Relaxed structures: amorphous As20S40Se40

A learned potential made each cell by melting and quenching, and DFT then relaxed it at 0 K.

A cell of the glass, with its volume free (As20S40Se40), relaxed in r2SCAN+rVV10:
100
Lattice="14.1923 0 0 0 14.1923 0 0 0 14.1923" pbc="T T T"
Se 1.034 7.137 0.249
S 4.811 10.698 0.41
As 11.359 11.113 0.469
S 0.549 3.839 0.609
S 5.01 8.646 0.627
S 6.885 2.09 0.802
Se 4.743 2.192 0.796
As 1.949 14.058 0.882
S 9.3 4.923 1.063
Se 7.831 10.857 1.212
Se 4.305 14.052 1.233
S 5.883 5.681 1.835
Se 9.868 9.742 1.762
Se 0.682 10.775 1.835
S 10.352 1.155 1.906
Se 11.193 5.433 2.139
S 7.942 12.822 2.096
As 12.309 2.299 2.181
Se 12.638 11.027 2.539
S 1.946 12.433 2.47
Se 0.715 7.152 2.567
Se 7.502 6.838 2.847
S 2.635 8.071 3.217
S 13.616 0.885 3.364
As 4.306 5.272 3.437
S 11.475 3.855 3.643
S 6.088 7.952 4.147
As 2.944 2.084 4.163
Se 7 12.673 4.194
S 6.43 0.548 4.375
Se 1.336 3.896 4.435
As 12.027 13.794 4.371
S 4.823 3.332 4.519
Se 2.106 9.75 4.621
S 8.301 1.428 4.879
S 11.34 7.666 4.927
S 5.336 6.365 5.16
Se 9.617 8.885 5.207
As 7.653 3.601 5.426
S 13.499 12.631 5.64
Se 11.429 1.455 5.814
S 3.371 13.202 5.888
Se 0.307 6.955 6.046
Se 9.865 12.242 6.026
Se 3.891 9.475 6.115
Se 3.149 1.202 6.406
Se 9.634 4.52 6.42
Se 12.821 8.458 6.491
As 0.599 3.408 6.683
S 13.423 5.169 6.967
S 8.415 7.939 6.957
As 11.987 11.763 7.135
As 9.92 0.17 7.239
Se 7.126 9.654 7.329
Se 6.361 3.272 7.501
Se 2.648 4.243 7.744
S 3.415 8.028 7.704
As 4.311 12.421 7.778
S 6.438 13.295 7.785
Se 0.829 10.359 8.261
Se 11.614 3.034 8.453
S 11.59 13.493 8.531
As 8.812 4.955 8.711
S 1.439 13.892 8.735
S 7.937 2.887 8.99
S 3.385 13.889 9.329
As 2.751 9.415 9.397
S 13.394 2.327 9.453
S 10.021 10.592 9.518
As 7.819 10.152 9.611
Se 0.41 12.189 9.693
S 10.794 4.75 9.766
Se 6.977 12.461 9.75
As 1.646 4.505 9.917
As 10.985 8.66 10.231
S 1.611 7.843 10.605
As 4.89 2.942 10.655
Se 3.091 6.212 10.834
Se 12.659 0.842 10.949
Se 2.563 2.682 11.24
S 6.752 5.899 11.288
Se 12.856 9.903 11.341
Se 5.697 0.895 11.712
Se 5.814 7.827 11.662
Se 9.63 8.316 12.175
Se 5.638 4.382 12.469
S 4.171 10.941 12.675
As 14.03 1.369 12.801
As 7.614 1.877 12.765
S 2.141 10.866 12.83
Se 1.513 12.983 12.896
S 10.973 6.728 12.975
Se 9.935 4.795 13.129
Se 8.924 14.013 13.074
S 13.429 3.514 13.223
Se 12.739 9.411 13.594
S 6.661 8.237 13.717
As 10.68 1.289 13.852
S 12.547 14.181 13.89
S 1.985 5.124 14.179

A cell of the glass, with its volume free (As20S40Se40), relaxed in r2SCAN+rVV10:
100
Lattice="14.1317 0 0 0 14.1317 0 0 0 14.1317" pbc="T T T"
S 4.738 4.596 0.051
S 7.063 2.576 0.227
S 8.813 7.453 0.215
S 2.978 7.559 0.259
As 12.533 12.991 0.411
S 8.068 0.856 0.68
S 12.287 6.988 0.662
Se 6.461 10.796 0.682
S 1.613 2.776 0.864
S 9.938 4.271 1.01
Se 9.438 9.359 1.087
Se 14.081 4.316 1.175
S 0.728 10.592 1.154
As 10.265 6.41 1.63
S 4.969 13.966 1.721
Se 4.675 11.793 1.877
Se 12.255 1.999 2.028
S 4.501 4.613 2.061
As 1.597 7.513 2.076
Se 11.147 14 2.192
S 2.007 9.721 2.48
S 6.371 5.466 2.642
As 7.002 0.527 2.656
S 1.977 2.032 2.691
Se 9.159 3.67 2.978
As 0.517 0.279 3.059
S 12.505 9.012 3.154
S 7.926 12.646 3.166
S 11.375 10.685 3.759
Se 2.376 13.017 3.925
As 11.214 2.855 4.044
S 12.455 4.762 3.968
Se 2.897 7.05 4.062
S 8.385 8.731 4.449
Se 1.527 5.142 4.647
Se 6.209 5.612 4.79
Se 13.227 7.96 4.924
Se 5.079 10.002 4.961
Se 1.078 11.369 4.995
S 14.103 1.163 5.097
S 7.519 12.657 5.164
As 11.437 6.325 5.323
Se 10.065 10.004 5.321
Se 5.35 12.333 5.411
Se 2.97 3.601 5.626
S 7.131 3.843 5.88
As 12.829 13.606 5.893
Se 6.908 9.066 6.059
S 8.915 4.452 6.697
S 4.845 1.312 7.061
Se 0.349 12.28 7.062
As 2.898 0.265 7.229
S 12.568 6.001 7.271
Se 12.489 3.771 7.431
As 1.756 6.966 7.442
S 4.027 6.936 7.468
Se 10.102 0.605 7.678
S 9.381 7.796 7.683
S 12.298 0.598 7.787
Se 9.592 12.449 7.989
As 2.879 3.599 8.156
As 8.043 5.967 8.206
As 5.782 13.231 8.177
As 4.757 8.778 8.625
Se 1.49 1.696 8.673
Se 1.336 9.05 8.65
S 3.707 12.829 8.775
Se 1.308 5.214 9.058
S 5.795 4.182 9.246
Se 12.222 10.695 9.392
S 9.456 8.744 9.52
Se 7.119 0.998 9.619
Se 12.111 3.587 9.732
Se 6.582 11.293 9.727
S 10.619 12.082 9.928
S 9.935 3.42 10.071
S 11.343 8.764 10.201
Se 6.221 7.691 10.307
Se 3.015 8.96 10.263
Se 9.158 5.445 10.354
Se 5.008 5.728 10.663
Se 0.806 12.841 10.816
As 6.495 2.957 11
As 5.134 11.705 11.549
Se 8.059 13.938 11.454
S 4.45 2.312 11.692
Se 0.281 7.382 11.993
S 0.308 11.214 12.194
As 0.871 0.542 12.419
S 6.31 13.404 12.606
As 12.385 6.215 12.673
Se 2.078 6.187 12.926
S 5.712 9.934 12.947
S 12.857 0.649 13.203
Se 13.126 3.983 13.16
Se 10.745 12.047 13.252
As 2.088 11.32 13.597
Se 11.352 9.871 13.91
As 4.797 2.317 13.951
S 2.048 13.619 13.996

A cell of the glass, with its volume free (As20S40Se40), relaxed in r2SCAN+rVV10:
100
Lattice="14.0917 0 0 0 14.0917 0 0 0 14.0917" pbc="T T T"
Se 8.913 1.767 0.016
Se 12.848 2.836 0.16
Se 1.277 6.404 0.432
S 11.184 9.37 0.42
Se 10.68 12.958 0.647
As 0.674 14.081 0.584
Se 6.408 0.063 0.992
Se 9.163 8.624 1.045
Se 5.267 11.09 0.997
Se 1.523 11.971 1.236
As 11.004 3.758 1.417
Se 11.73 6.057 1.376
S 6.173 2.22 1.581
As 4.243 13.182 1.635
Se 11.735 11.03 1.674
As 0.43 3.378 1.835
Se 6.595 6.092 1.943
S 11.613 0.099 2.176
S 4.162 2.016 2.298
S 1.771 6.827 2.512
Se 1.082 1.183 2.644
Se 0.891 8.905 2.719
S 8.451 5.41 2.886
Se 3.687 4.013 3.015
As 8.613 1.724 3.578
As 12.781 5.926 3.551
S 13.183 3.703 3.714
As 5.48 7.444 3.722
Se 8.838 12.184 3.701
S 6.595 9.441 3.8
S 4.596 12.763 3.946
Se 3.125 11.172 4.173
As 10.959 13.331 4.235
Se 1.03 12.433 4.301
Se 7.948 3.912 4.46
S 6.874 0.681 4.708
S 12.16 9.412 4.674
S 10.262 1.179 5.086
S 11.03 6.049 5.052
As 8.244 8.504 5.051
As 0.298 9.154 5.095
Se 4.409 3.949 5.266
S 7.823 13.109 5.435
Se 6.682 6.711 5.666
S 0.59 7.016 5.842
S 1.303 2.146 6.041
Se 10.913 4.141 6.081
S 11.648 10.539 6.319
Se 2.402 3.971 6.515
Se 0.69 12.946 6.608
As 2.581 0.407 6.758
Se 3.062 10.722 6.794
Se 8.206 9.876 7.034
Se 3.761 7.212 7.1
S 4.598 9.349 7.27
As 12.825 4.479 7.512
S 7.562 3.051 7.592
S 1.618 7.398 7.59
Se 10.396 9.282 7.645
S 5.596 2.804 7.941
Se 5.554 12.82 8.151
Se 10.373 13.514 8.388
S 12.499 2.462 8.482
S 7.907 4.869 8.47
S 7.287 14.019 8.771
S 11.552 5.781 8.85
Se 2.638 0.962 9.083
Se 1.158 10.354 9.421
As 12.386 13.138 9.628
As 8.65 12.461 9.699
Se 3.945 13.182 9.796
Se 5.466 2.969 10.209
As 13.12 6.662 10.24
Se 0.463 4.75 10.537
Se 8.878 7.795 10.483
S 9.017 2.499 10.573
As 12.654 3.23 10.638
As 7.507 4.207 10.615
Se 11.785 11.051 10.646
Se 1.147 12.204 10.918
S 1.753 8.997 11.046
S 13.847 1.442 11.332
S 5.551 8.389 11.286
S 5.452 10.421 11.519
S 12.168 0.289 11.567
S 10.724 8.102 11.665
S 9.016 13.318 11.783
As 7.833 1.156 11.933
S 11.756 6.389 12.065
S 3.898 5.37 12.229
S 0.141 9.115 12.332
As 7.396 7.584 12.427
As 13.531 11.321 12.353
S 2.095 2.631 13.087
Se 3.965 10.825 13.109
S 2.495 0.648 13.321
Se 3.228 7.179 13.414
Se 4.133 3.689 13.569
S 7.828 9.469 13.594
S 9.664 3.838 13.67

A cell of the glass, with its volume free (As20S40Se40), relaxed in r2SCAN+rVV10:
100
Lattice="14.097 0 0 0 14.097 0 0 0 14.097" pbc="T T T"
Se 6.051 3.824 0.119
As 0.646 3.273 0.577
As 1.637 6.374 0.643
S 6.495 7.121 0.752
S 1.992 9.94 0.751
S 7.221 0.802 0.865
Se 9.431 1.096 0.942
As 6.327 11.488 0.899
Se 14.069 13.898 1.084
S 2.486 4.353 1.302
Se 11.115 9.126 1.301
Se 9.464 3.408 1.389
Se 3.344 1.104 1.707
S 3.724 9.644 1.775
S 12.609 1.108 2.051
Se 3.179 12.913 2.181
S 7.47 9.989 2.325
Se 0.451 10.453 2.26
S 0.349 6.822 2.443
Se 9.716 7.617 2.438
As 10.729 11.268 2.401
Se 6.745 13.404 2.367
Se 3.776 7.545 2.59
Se 13.67 2.955 2.735
As 0.902 12.753 2.998
S 10.993 6.077 3.345
Se 4.608 1.892 3.494
S 8.837 10.795 3.584
S 7.35 4.59 3.852
Se 1.937 7.36 3.969
S 9.663 13.817 4.338
Se 12.108 11.133 4.399
As 10.779 1.689 4.601
Se 7.578 2.565 4.732
Se 3.067 2.8 5.037
As 12.139 7.09 5.013
S 5.979 5.507 5.05
Se 1.616 1.036 5.43
As 4.507 10.217 5.498
Se 2.136 10.87 5.491
Se 0.457 4.605 5.602
Se 7.626 8.328 5.582
Se 5.797 12.163 5.831
S 12.314 0.626 5.912
As 11.036 12.836 5.861
S 12.483 5.117 6.091
Se 9.327 2.714 6.295
S 9.455 9.041 6.659
As 7.324 6.246 6.764
S 10.667 7.436 6.803
S 1.84 5.811 6.942
S 2.916 0.081 6.998
As 2.261 12.1 7.545
S 4.751 9.67 7.741
Se 13.996 12.429 8.005
S 5.5 6.352 8.15
S 8.518 13.313 8.08
Se 5.72 4.168 8.315
Se 5.897 11.457 8.295
S 2.351 4.728 8.522
Se 12.933 2.455 8.993
S 10.146 5.214 9.143
S 1.977 8.622 9.109
S 4.938 1.158 9.242
Se 8.722 1.2 9.242
S 13.602 6.157 9.323
Se 8.84 11.573 9.332
As 1.068 1.531 9.379
As 13.815 8.455 9.532
S 4.376 13.367 9.455
Se 11.198 11.254 9.622
As 10.649 7.352 10.049
Se 8.401 8.298 10.038
Se 0.495 13.359 10.079
S 1.13 5.405 10.202
S 10.168 3.859 10.625
Se 6.411 3.972 10.595
Se 5.727 10.166 10.733
S 2.974 8.268 10.859
As 12.424 3.559 11.069
As 11.268 0.219 11.254
As 5.222 2.027 11.387
S 3.23 3.219 11.39
Se 8.844 0.559 11.458
S 3.643 10.068 11.531
S 1.629 1.961 11.581
S 13.751 8.301 11.766
As 6.347 12.562 11.848
As 8.15 6.821 11.957
As 11.028 10.721 11.987
Se 13.406 10.431 12.276
Se 10.548 6.902 12.387
S 12.119 1.877 12.551
Se 11.537 12.825 13.106
S 4.692 13.013 13.079
S 7.292 8.345 13.385
S 7.876 11.802 13.415
Se 8.31 4.057 13.546
Se 13.78 5.303 13.751
S 5.207 5.885 13.873

A cell of the glass, with its volume free (As20S40Se40), relaxed in r2SCAN+rVV10:
100
Lattice="14.2873 0 0 0 14.2873 0 0 0 14.2873" pbc="T T T"
As 4.846 3.059 0.386
S 13.947 8.985 0.449
Se 3.66 13.389 0.521
Se 12.599 12.342 0.644
S 1.445 13.283 0.604
S 0.767 0.92 0.656
S 9.141 0.953 0.754
S 5.916 7.727 0.919
S 2.657 8.135 1.236
S 3.05 10.109 1.437
Se 6.712 11.152 1.394
S 2.032 4.297 1.587
S 4.365 7.194 2.01
Se 10.663 9.103 2.069
S 5.452 3.901 2.394
As 13.069 9.545 2.454
Se 0.302 3.561 2.725
As 7.706 12.987 2.669
Se 11.277 4.917 2.84
As 0.806 1.181 2.928
Se 11.542 1.172 2.972
Se 3.18 1.32 3.279
S 14.069 7.674 3.251
Se 9.899 12.178 3.302
As 3.414 3.765 3.359
S 8.199 5.939 3.407
Se 2.285 10.924 3.371
As 11.668 3.093 4.432
As 10.172 6.367 4.41
Se 6.205 12.157 4.372
Se 10.149 14.181 4.513
Se 6.806 6.79 4.884
S 3.749 10.226 4.875
S 6.564 1.414 5.049
Se 2.907 6.607 5.09
Se 7.337 9.067 5.119
Se 12.961 11.457 5.162
Se 13.384 7.661 5.41
Se 9.492 3.07 5.459
Se 4.841 2.527 5.887
S 13.771 5.57 5.91
Se 0.576 2.466 6.116
As 2.497 8.801 6.106
As 6.15 13.783 6.149
S 1.503 13.471 6.151
S 10.053 5.034 6.286
As 0.607 11.454 6.632
S 12.53 0.468 6.694
Se 8.398 13.033 6.778
As 1.519 5.936 6.928
S 10.49 8.577 7.042
Se 6.066 4.314 7.076
As 11.886 12.605 7.059
As 8.329 9.282 7.332
Se 2.239 3.65 7.356
As 0.326 0.541 7.553
Se 4.142 8.74 7.891
Se 9.051 0.488 8.179
S 7.458 7.393 8.22
S 13.588 11.942 8.441
S 3.466 0.739 8.844
Se 4.818 5.019 8.817
S 13.36 8.171 8.913
S 3.588 12.998 9.027
Se 5.749 12.525 9.14
As 11.199 8.895 9.206
Se 13.371 5.989 9.326
Se 8.93 3.763 9.495
Se 2.643 8.245 9.638
S 6.999 2.58 9.831
S 11.389 13.843 10.024
Se 8.646 11.518 10.237
Se 10.387 6.9 10.273
Se 8.179 7.771 10.274
As 9.167 13.859 10.486
S 5.697 3.792 10.671
Se 2.63 1.464 10.776
S 2.617 10.069 10.873
S 10.252 2.996 11.03
S 0.248 5.71 11.171
As 6.536 11.915 11.398
S 5.865 9.707 11.454
S 12.497 13.329 11.735
S 4.36 0.93 12.02
S 4.04 9.754 12.342
S 11.36 9.917 12.645
S 3.999 13.287 12.639
Se 10.126 4.322 12.876
Se 13.309 6.103 12.957
Se 5.947 6.382 13.247
As 13.382 10.681 13.33
As 10.926 13.102 13.344
S 12.214 4.25 13.496
Se 4.069 5.119 13.531
Se 7.357 0.994 13.712
S 6.875 3.155 13.669
S 8.543 8.708 13.682
S 10.808 1.018 13.854
Se 8.276 10.885 13.926
As 10.745 8.266 14.112

A cell of the glass, with its volume free (As20S40Se40), relaxed in r2SCAN+rVV10:
100
Lattice="14.1701 0 0 0 14.1701 0 0 0 14.1701" pbc="T T T"
Se 5.666 11.868 0.181
As 7.372 0.552 0.296
As 2.935 14.087 0.599
S 13.313 6.102 0.687
Se 9.028 6.438 0.662
Se 7.507 2.856 1.006
S 3.117 7.245 1.112
S 6.129 9.985 1.219
As 0.3 4.327 1.504
Se 8.325 10.058 1.497
S 0.561 12.385 1.582
S 11.729 10.626 1.823
Se 4.819 13.313 1.869
S 2.731 1.709 2.032
As 13.683 1.102 2.062
S 2.747 8.918 2.217
S 0.701 9.077 2.317
Se 8.219 13.702 2.399
Se 12.619 3.248 2.542
Se 3.331 5.506 2.493
As 9.138 7.156 2.958
As 13.02 11.837 3.033
Se 11.95 14.107 3.184
S 9.684 4.936 3.41
S 1.334 5.186 3.356
Se 1.399 1.006 3.636
Se 8.224 1.435 3.74
Se 6.463 4.786 3.906
Se 6.885 7.118 3.907
S 12.307 7.842 3.917
As 0.291 8.346 4.435
Se 5.934 1.612 4.457
S 7.533 10.055 4.576
S 9.606 10.144 4.725
S 8.412 4.424 4.911
Se 6.251 12.999 5.508
Se 14.156 10.406 5.715
Se 11.504 3.252 5.873
Se 11.691 7.337 6.018
S 4.087 12.958 5.963
S 10.774 13.05 6.051
Se 13.54 4.52 6.178
S 3.822 8.864 6.224
S 6.75 10.876 6.227
As 9.775 8.801 6.525
Se 6.217 2.375 6.751
S 4.376 3.558 6.757
Se 4.11 6.767 6.758
As 12.678 14.082 6.822
S 11.678 1.868 7.55
S 0.584 9.293 7.542
S 1.18 1.754 7.555
S 9.887 12.177 7.658
S 3.878 13.914 7.739
S 7.272 5.863 7.923
Se 2.703 9.839 7.867
Se 11.054 10.325 7.939
As 14.081 3.488 8.31
S 5.722 7.03 8.363
As 3.047 2.703 8.458
Se 1.917 4.841 8.534
Se 11.089 6.289 8.748
S 8.843 1.211 8.893
S 12.663 13.432 8.998
As 9.386 3.401 9.128
As 6.516 12.275 9.161
S 0.545 13.076 9.179
Se 7.083 4.135 9.427
Se 4.118 12.506 9.447
S 6.655 10.042 9.599
As 9.19 7.714 9.81
Se 7.013 1.048 10.167
Se 11.669 7.997 10.196
Se 0.733 11.261 10.399
S 1.55 8.039 10.785
S 11.703 2.204 11.065
Se 7.428 13.144 11.197
S 10.073 3.449 11.335
S 0.876 2.112 11.393
Se 3.79 4.273 11.45
S 3.454 7.769 11.368
S 13.26 5.24 11.455
S 8.454 6.686 11.464
S 6.258 9.758 11.595
Se 4.108 9.883 11.944
Se 9.963 11.068 12.144
As 13.282 3.192 12.4
S 0.386 8.24 12.494
Se 1.524 12.147 12.466
As 2.41 2.913 12.91
Se 4.076 1.184 13.041
Se 7.171 3.719 12.986
Se 5.259 5.066 13.105
As 0.507 6.057 13.067
S 10.731 9.268 13.153
Se 12.536 13.506 13.169
Se 9.502 0.586 13.264
As 8.64 8.523 13.698
As 13.769 11.564 13.852
As 10.447 12.681 14.008
